Relaxed structures: P-3m1 La2O3(0001) on F-43m InSb(100)

10 cells of La2O3(0001) on 6 of InSb(100), with [1-100] along [001]; the film is strained by −0.2% and −4.0% in the plane and +2.8% along its normal. The learned potential PET-MAD placed the film on the substrate, for up to three pairs of terminations. DFT then relaxed up to 6 Å on each side of the interface, with the rest of the substrate held and the rest of the film rigid, and the same atoms of each slab alone.

The interface (42 In, 60 La, 90 O and 42 Sb atoms), relaxed in r2SCAN+rVV10:
234
Lattice="4.6157 4.6157 0 -13.847 13.847 0 0 0 53.76" pbc="T T F"
Sb -0.364 2.307 7.134
Sb -4.979 6.922 7.134
Sb 0.401 6.923 7.136
Sb -9.595 11.538 7.134
Sb -4.215 11.539 7.136
Sb -8.83 16.154 7.136
In -2.288 6.902 7.159
In -6.904 11.518 7.159
In -11.52 16.134 7.159
In -4.61 4.614 8.831
In 0.002 4.613 8.829
In -9.226 9.23 8.831
In -4.613 9.229 8.829
In -13.842 13.845 8.831
In -9.229 13.845 8.829
Sb -2.303 4.629 10.488
Sb 2.312 4.602 10.485
Sb -6.919 9.244 10.488
Sb -2.304 9.218 10.485
Sb -6.92 13.834 10.485
Sb -11.534 13.86 10.488
In -2.308 2.308 12.101
In 2.308 2.308 12.101
In -6.923 6.923 12.101
In -2.308 6.923 12.101
In -11.539 11.539 12.101
In -6.924 11.539 12.101
Sb 0 2.308 13.733
Sb -4.616 6.923 13.733
Sb 0 6.923 13.733
Sb -9.231 11.539 13.733
Sb -4.616 11.539 13.733
Sb -9.231 16.155 13.733
In 0 0 15.365
In -4.616 4.616 15.365
In 0 4.616 15.365
In -9.231 9.231 15.365
In -4.616 9.231 15.365
In -9.231 13.847 15.365
Sb -2.308 4.616 16.997
Sb 2.308 4.616 16.997
Sb -6.923 9.231 16.997
Sb -2.308 9.231 16.997
Sb -11.539 13.847 16.997
Sb -6.923 13.847 16.997
In -2.308 2.308 18.629
In 2.308 2.308 18.629
In -6.923 6.923 18.629
In -2.308 6.923 18.629
In -11.539 11.539 18.629
In -6.924 11.539 18.629
Sb 0 2.308 20.261
Sb -4.616 6.923 20.261
Sb 0 6.923 20.261
Sb -9.231 11.539 20.261
Sb -4.616 11.539 20.261
Sb -9.231 16.155 20.261
In 0 0 21.892
In -4.616 4.616 21.892
In 0 4.616 21.892
In -9.231 9.231 21.892
In -4.616 9.231 21.892
In -9.231 13.847 21.892
Sb -2.3 4.621 23.533
Sb 2.309 4.597 23.527
Sb -6.902 9.228 23.491
Sb -2.329 9.248 23.512
Sb -11.522 13.827 23.526
Sb -6.954 13.874 23.49
In -6.933 6.938 25.147
In -6.927 11.555 25.084
In -2.291 2.294 25.168
In -2.355 6.951 25.156
In -11.463 16.131 25.168
In -6.95 16.145 25.182
Sb 0.076 1.941 26.834
Sb -0.039 7.321 26.813
Sb -9.23 10.988 26.765
Sb -4.637 12.088 26.772
Sb -4.654 6.723 26.87
Sb -9.213 16.369 26.963
In 0.008 4.635 27.321
In -4.967 9.439 27.339
In -8.918 13.627 27.362
O -5.568 9.914 29.427
O -8.264 13.137 29.435
O -0.037 4.61 29.517
O 3.489 5.513 29.824
O -1.987 11.05 29.771
O -11.934 12.041 29.808
O -2.776 7.399 29.881
O -3.699 3.752 29.999
O -11.139 15.649 30.01
La -12.791 14.125 30.125
La -6.187 12.187 30.179
O -4.699 13.849 30.17
La -4.429 5.872 30.291
La -1.603 3.034 30.445
La -0.661 6.759 30.38
La -9.853 11.448 30.362
La 2.054 3.937 30.512
La -7.159 8.51 30.454
La -8.935 15.149 30.52
La -3.431 9.48 30.556
O -7.541 10.962 31.809
O 0.449 2.582 31.922
O 1.466 6.123 31.942
O -5.048 8.034 31.905
O -4.099 11.552 31.864
O -9.5 17.303 31.908
O -2.018 5.264 32.004
O -1.288 8.998 31.982
O -10.241 13.444 31.963
O -6.886 14.583 32.007
La -3.67 3.762 33.434
La -9.269 9.3 33.404
La -11.942 12.075 33.446
La -0.89 0.982 33.459
La -0.003 4.686 33.495
La -6.437 6.498 33.487
La -2.72 7.424 33.474
La -5.544 10.229 33.479
La -8.266 13.008 33.469
La -11.036 15.748 33.468
O 2.165 4.006 34.133
O -7.147 8.645 34.089
O -12.603 14.212 34.146
O -1.576 3.09 34.172
O -4.309 5.881 34.157
O -0.615 6.838 34.189
O -3.41 9.55 34.151
O -9.827 11.389 34.159
O -6.125 12.36 34.183
O -8.938 15.148 34.168
O -0.889 0.999 35.951
O -3.659 3.768 35.951
O 0.034 4.691 35.951
O -6.428 6.537 35.951
O -2.736 7.461 35.951
O -9.198 9.307 35.951
O -5.505 10.23 35.951
O -11.967 12.076 35.951
O -8.274 12.999 35.951
O -11.044 15.769 35.951
La -1.536 3.122 36.642
La 2.157 4.045 36.642
La -4.305 5.892 36.642
La -0.612 6.815 36.642
La -7.074 8.661 36.642
La -3.382 9.584 36.642
La -9.844 11.43 36.642
La -6.151 12.354 36.642
La -12.613 14.2 36.642
La -8.921 15.123 36.642
O 0.638 2.523 38.184
O -2.131 5.293 38.184
O 1.562 6.216 38.184
O -4.9 8.062 38.184
O -1.208 8.985 38.184
O -7.67 10.832 38.184
O -3.977 11.755 38.184
O -10.439 13.601 38.184
O -6.747 14.524 38.184
O -9.516 17.293 38.184
La -0.88 1.008 39.727
La -3.649 3.777 39.727
La 0.043 4.701 39.727
La -6.419 6.547 39.727
La -2.726 7.47 39.727
La -9.188 9.316 39.727
La -5.495 10.239 39.727
La -11.957 12.086 39.727
La -8.265 13.009 39.727
La -11.034 15.778 39.727
O -1.527 3.131 40.417
O 2.166 4.054 40.417
O -4.296 5.9 40.417
O -0.604 6.823 40.417
O -7.066 8.669 40.417
O -3.373 9.592 40.417
O -9.835 11.439 40.417
O -6.143 12.362 40.417
O -12.604 14.208 40.417
O -8.912 15.131 40.417
O -0.87 1.017 42.184
O -3.639 3.787 42.184
O 0.054 4.71 42.184
O -6.408 6.556 42.184
O -2.716 7.479 42.184
O -9.178 9.325 42.184
O -5.485 10.248 42.184
O -11.947 12.095 42.184
O -8.255 13.018 42.184
O -11.024 15.787 42.184
La -1.518 3.141 42.889
La 2.174 4.064 42.889
La -4.288 5.91 42.889
La -0.595 6.834 42.889
La -7.057 8.68 42.889
La -3.364 9.603 42.889
La -9.826 11.449 42.889
La -6.134 12.372 42.889
La -12.596 14.219 42.889
La -8.903 15.142 42.889
O 0.676 2.562 44.428
O -2.094 5.331 44.428
O 1.599 6.254 44.428
O -4.863 8.101 44.428
O -1.17 9.024 44.428
O -7.632 10.87 44.428
O -3.94 11.793 44.428
O -10.402 13.64 44.428
O -6.709 14.563 44.428
O -9.479 17.332 44.428
La -0.811 1.08 45.998
La -3.581 3.849 45.998
La 0.112 4.772 45.998
La -6.35 6.619 45.998
La -2.658 7.542 45.998
La -9.12 9.388 45.998
La -5.427 10.311 45.998
La -11.889 12.157 45.998
La -8.196 13.081 45.998
La -10.966 15.85 45.998
O -1.452 3.207 46.676
O 2.241 4.13 46.676
O -4.221 5.976 46.676
O -0.529 6.899 46.676
O -6.99 8.745 46.676
O -3.298 9.669 46.676
O -9.76 11.515 46.676
O -6.067 12.438 46.676
O -12.529 14.284 46.676
O -8.837 15.207 46.676

The strained slab of P-3m1 La2O3(0001) alone (60 La and 90 O atoms), relaxed in r2SCAN+rVV10:
150
Lattice="4.6157 4.6157 0 -13.847 13.847 0 0 0 30.24" pbc="T T F"
O 3.66 5.551 6.649
O -8.341 12.936 6.65
O -0.032 4.628 6.652
O -2.802 7.397 6.652
O 0.891 8.32 6.654
O -5.571 10.167 6.653
O -1.879 11.09 6.65
O -4.648 13.859 6.653
O -11.11 15.706 6.654
O -7.418 16.628 6.651
La -1.598 3.059 7.315
La 2.093 3.985 7.315
La -4.37 5.83 7.315
La -0.677 6.752 7.315
La -7.138 8.598 7.315
La -3.446 9.522 7.315
La -9.908 11.369 7.315
La -6.217 12.293 7.314
La -12.677 14.138 7.314
La -8.984 15.061 7.315
O 0.605 2.498 8.868
O -2.16 5.269 8.87
O 1.534 6.188 8.868
O -4.931 8.037 8.868
O -1.239 8.962 8.869
O -7.701 10.809 8.869
O -4.005 11.729 8.87
O -10.47 13.575 8.868
O -6.779 14.498 8.867
O -9.546 17.27 8.869
La -0.898 0.993 10.404
La -3.667 3.763 10.404
La 0.025 4.685 10.404
La -6.437 6.532 10.404
La -2.744 7.455 10.404
La -9.205 9.301 10.404
La -5.513 10.225 10.404
La -11.976 12.071 10.404
La -8.283 12.993 10.404
La -11.052 15.763 10.404
O -1.543 3.118 11.1
O 2.15 4.04 11.099
O -4.312 5.887 11.1
O -0.619 6.81 11.099
O -7.081 8.657 11.099
O -3.389 9.579 11.1
O -9.851 11.425 11.099
O -6.158 12.349 11.1
O -12.62 14.195 11.1
O -8.928 15.118 11.099
O -0.886 1.005 12.889
O -3.655 3.774 12.889
O 0.037 4.697 12.889
O -6.425 6.543 12.889
O -2.732 7.466 12.889
O -9.194 9.313 12.889
O -5.502 10.236 12.889
O -11.963 12.082 12.889
O -8.271 13.005 12.889
O -11.04 15.775 12.889
La -1.532 3.128 13.579
La 2.161 4.051 13.579
La -4.301 5.897 13.579
La -0.609 6.821 13.579
La -7.071 8.667 13.579
La -3.378 9.59 13.579
La -9.84 11.436 13.579
La -6.148 12.359 13.579
La -12.61 14.206 13.579
La -8.917 15.129 13.579
O 0.642 2.529 15.122
O -2.127 5.299 15.122
O 1.565 6.222 15.122
O -4.897 8.068 15.122
O -1.204 8.991 15.122
O -7.666 10.837 15.122
O -3.974 11.761 15.122
O -10.435 13.607 15.122
O -6.743 14.53 15.122
O -9.512 17.299 15.122
La -0.876 1.014 16.664
La -3.646 3.783 16.664
La 0.047 4.707 16.664
La -6.415 6.553 16.664
La -2.723 7.476 16.664
La -9.184 9.322 16.664
La -5.492 10.245 16.664
La -11.954 12.092 16.664
La -8.261 13.015 16.664
La -11.031 15.784 16.664
O -1.523 3.136 17.355
O 2.169 4.059 17.355
O -4.293 5.906 17.355
O -0.6 6.829 17.355
O -7.062 8.675 17.355
O -3.37 9.598 17.355
O -9.832 11.444 17.355
O -6.139 12.368 17.355
O -12.601 14.214 17.355
O -8.908 15.137 17.355
O -0.866 1.023 19.122
O -3.635 3.792 19.122
O 0.057 4.715 19.122
O -6.405 6.562 19.122
O -2.712 7.485 19.122
O -9.174 9.331 19.122
O -5.482 10.254 19.122
O -11.944 12.101 19.122
O -8.251 13.024 19.122
O -11.021 15.793 19.122
La -1.515 3.147 19.828
La 2.178 4.07 19.828
La -4.284 5.916 19.828
La -0.591 6.84 19.828
La -7.053 8.686 19.828
La -3.361 9.609 19.828
La -9.823 11.455 19.828
La -6.13 12.378 19.828
La -12.592 14.225 19.828
La -8.9 15.148 19.828
O 0.679 2.568 21.366
O -2.09 5.337 21.366
O 1.603 6.26 21.366
O -4.859 8.107 21.366
O -1.167 9.03 21.366
O -7.629 10.876 21.366
O -3.936 11.799 21.366
O -10.398 13.645 21.366
O -6.706 14.569 21.366
O -9.475 17.338 21.366
La -0.808 1.086 22.936
La -3.577 3.855 22.936
La 0.115 4.778 22.936
La -6.347 6.625 22.936
La -2.654 7.548 22.936
La -9.116 9.394 22.936
La -5.423 10.317 22.936
La -11.885 12.163 22.936
La -8.193 13.086 22.936
La -10.962 15.856 22.936
O -1.448 3.212 23.614
O 2.244 4.136 23.614
O -4.217 5.982 23.614
O -0.525 6.905 23.614
O -6.987 8.751 23.614
O -3.294 9.675 23.614
O -9.756 11.521 23.614
O -6.064 12.444 23.614
O -12.526 14.29 23.614
O -8.833 15.213 23.614

The interface (42 In, 60 La, 90 O and 42 Sb atoms), relaxed in r2SCAN+rVV10:
234
Lattice="4.6157 4.6157 0 -13.847 13.847 0 0 0 56" pbc="T T F"
Sb 0.006 2.305 6.883
Sb -4.61 6.92 6.883
Sb -9.226 11.536 6.883
In 0.005 0.554 8.99
In 0.006 4.045 8.994
In -4.611 5.17 8.99
In -4.609 8.661 8.994
In -9.227 9.786 8.99
In -9.225 13.276 8.994
Sb -2.301 4.619 10.518
Sb 2.311 4.62 10.52
Sb -6.917 9.235 10.518
Sb -2.305 9.236 10.52
Sb -11.532 13.85 10.518
Sb -6.92 13.851 10.52
In -2.288 6.929 12.179
In 2.287 6.929 12.177
In -6.903 11.545 12.179
In -2.329 11.545 12.177
In -11.519 16.161 12.179
In -6.944 16.16 12.177
Sb 0 2.308 13.801
Sb -4.616 6.923 13.801
Sb 0 6.923 13.801
Sb -9.231 11.539 13.801
Sb -4.616 11.539 13.801
Sb -9.231 16.155 13.801
In 0 0 15.433
In -4.616 4.616 15.433
In 0 4.616 15.433
In -9.231 9.231 15.433
In -4.616 9.231 15.433
In -9.231 13.847 15.433
Sb -2.308 4.616 17.064
Sb 2.308 4.616 17.064
Sb -6.923 9.231 17.064
Sb -2.308 9.231 17.064
Sb -11.539 13.847 17.064
Sb -6.923 13.847 17.064
In -2.308 2.308 18.696
In 2.308 2.308 18.696
In -6.923 6.923 18.696
In -2.308 6.923 18.696
In -11.539 11.539 18.696
In -6.924 11.539 18.696
Sb 0 2.308 20.328
Sb -4.616 6.923 20.328
Sb 0 6.923 20.328
Sb -9.231 11.539 20.328
Sb -4.616 11.539 20.328
Sb -9.231 16.155 20.328
In 0 0 21.96
In -4.616 4.616 21.96
In 0 4.616 21.96
In -9.231 9.231 21.96
In -4.616 9.231 21.96
In -9.231 13.847 21.96
Sb -2.308 4.616 23.592
Sb 2.308 4.616 23.592
Sb -6.923 9.231 23.592
Sb -2.308 9.231 23.592
Sb -11.539 13.847 23.592
Sb -6.923 13.847 23.592
In 2.159 2.336 25.223
In -6.878 6.944 25.21
In -2.229 6.914 25.201
In -11.463 11.513 25.246
In -6.881 11.55 25.188
In 2.125 6.889 25.262
Sb -4.543 6.865 26.757
Sb -4.604 11.428 26.833
Sb -9.277 16.23 26.763
Sb -0.169 2.532 26.912
Sb -9.105 11.476 26.94
Sb -0.068 7.33 27.038
In -1.148 5 28.204
In -8.212 9.044 28.159
In -13.367 13.991 28.216
In -9.696 13.904 28.269
In -3.882 9.112 28.398
In -1.247 10.197 29.048
Sb -3.421 4.223 29.898
Sb -6.225 8.398 29.98
Sb -11.562 13.605 30.212
O -3.17 5.136 31.764
O -0.438 2.417 32.075
O -2.284 8.825 32.099
O -8.764 10.687 32.062
O -7.883 14.323 32.132
O 3.238 3.329 32.168
O 0.435 6.033 32.218
O -5.073 11.568 32.181
La 2.633 5.452 32.825
La -2.988 10.941 32.843
La -5.704 13.748 32.834
La -8.525 16.422 32.831
La 1.638 1.83 32.911
La -1.034 4.46 32.883
La -3.767 7.253 32.882
La -0.193 8.153 32.92
La -6.705 10.114 32.906
La -9.341 12.736 32.912
O -5.92 7.898 33.179
O -11.559 13.457 33.253
O -2.612 3.074 34.349
O 1.049 3.915 34.341
O -1.77 6.696 34.271
O -7.276 12.188 34.31
O -5.082 5.465 34.377
O -8.352 8.666 34.436
O -10.74 11.022 34.432
O -0.142 0.481 34.451
O -4.132 9.63 34.483
O -9.766 15.249 34.502
La -5.885 8.024 35.864
La -11.423 13.557 35.867
La -0.389 2.426 35.981
La 3.357 3.393 35.964
La -3.168 5.189 35.975
La 0.558 6.118 35.99
La -2.216 8.94 35.984
La -8.728 10.712 35.971
La -4.953 11.698 35.971
La -7.75 14.478 35.973
O 1.76 1.802 36.603
O -1.016 4.588 36.645
O -3.799 7.351 36.611
O -6.53 10.09 36.588
O -2.795 11.09 36.647
O -9.351 12.894 36.599
O 2.625 5.506 36.709
O -0.098 8.211 36.685
O -5.662 13.764 36.734
O -8.35 16.639 36.651
O -0.357 2.466 38.451
O 3.336 3.39 38.451
O -3.126 5.236 38.451
O 0.566 6.159 38.451
O -5.896 8.005 38.451
O -2.203 8.928 38.451
O -8.665 10.775 38.451
O -4.972 11.698 38.451
O -11.434 13.544 38.451
O -7.742 14.467 38.451
La 1.767 1.821 39.142
La -1.003 4.59 39.142
La 2.69 5.513 39.142
La -3.772 7.359 39.142
La -0.08 8.283 39.142
La -6.542 10.129 39.142
La -2.849 11.052 39.142
La -9.311 12.898 39.142
La -5.618 13.821 39.142
La -8.388 16.591 39.142
O 0.248 0.299 40.684
O -2.521 3.068 40.684
O 1.171 3.991 40.684
O -5.291 5.837 40.684
O -1.598 6.761 40.684
O -8.06 8.607 40.684
O -4.368 9.53 40.684
O -10.83 11.376 40.684
O -7.137 12.299 40.684
O -9.906 15.069 40.684
La -0.347 2.476 42.226
La 3.345 3.399 42.226
La -3.116 5.245 42.226
La 0.576 6.168 42.226
La -5.886 8.015 42.226
La -2.193 8.938 42.226
La -8.655 10.784 42.226
La -4.963 11.707 42.226
La -11.425 13.553 42.226
La -7.732 14.477 42.226
O 1.775 1.829 42.917
O -0.994 4.598 42.917
O 2.698 5.521 42.917
O -3.764 7.368 42.917
O -0.071 8.291 42.917
O -6.533 10.137 42.917
O -2.84 11.06 42.917
O -9.302 12.906 42.917
O -5.61 13.83 42.917
O -8.379 16.599 42.917
O -0.337 2.485 44.684
O 3.356 3.408 44.684
O -3.106 5.254 44.684
O 0.586 6.177 44.684
O -5.876 8.024 44.684
O -2.183 8.947 44.684
O -8.645 10.793 44.684
O -4.952 11.716 44.684
O -11.414 13.562 44.684
O -7.722 14.486 44.684
La 1.784 1.839 45.39
La -0.985 4.609 45.39
La 2.707 5.532 45.39
La -3.755 7.378 45.39
La -0.062 8.301 45.39
La -6.524 10.148 45.39
La -2.832 11.071 45.39
La -9.293 12.917 45.39
La -5.601 13.84 45.39
La -8.37 16.61 45.39
O 0.285 0.337 46.928
O -2.484 3.107 46.928
O 1.209 4.03 46.928
O -5.253 5.876 46.928
O -1.561 6.799 46.928
O -8.023 8.645 46.928
O -4.33 9.569 46.928
O -10.792 11.415 46.928
O -7.099 12.338 46.928
O -9.869 15.107 46.928
La -0.279 2.548 48.498
La 3.414 3.471 48.498
La -3.048 5.317 48.498
La 0.644 6.24 48.498
La -5.817 8.086 48.498
La -2.125 9.01 48.498
La -8.587 10.856 48.498
La -4.894 11.779 48.498
La -11.356 13.625 48.498
La -7.664 14.548 48.498
O 1.851 1.905 49.176
O -0.919 4.675 49.176
O 2.774 5.598 49.176
O -3.688 7.444 49.176
O 0.004 8.367 49.176
O -6.458 10.213 49.176
O -2.765 11.136 49.176
O -9.227 12.983 49.176
O -5.535 13.906 49.176
O -8.304 16.675 49.176
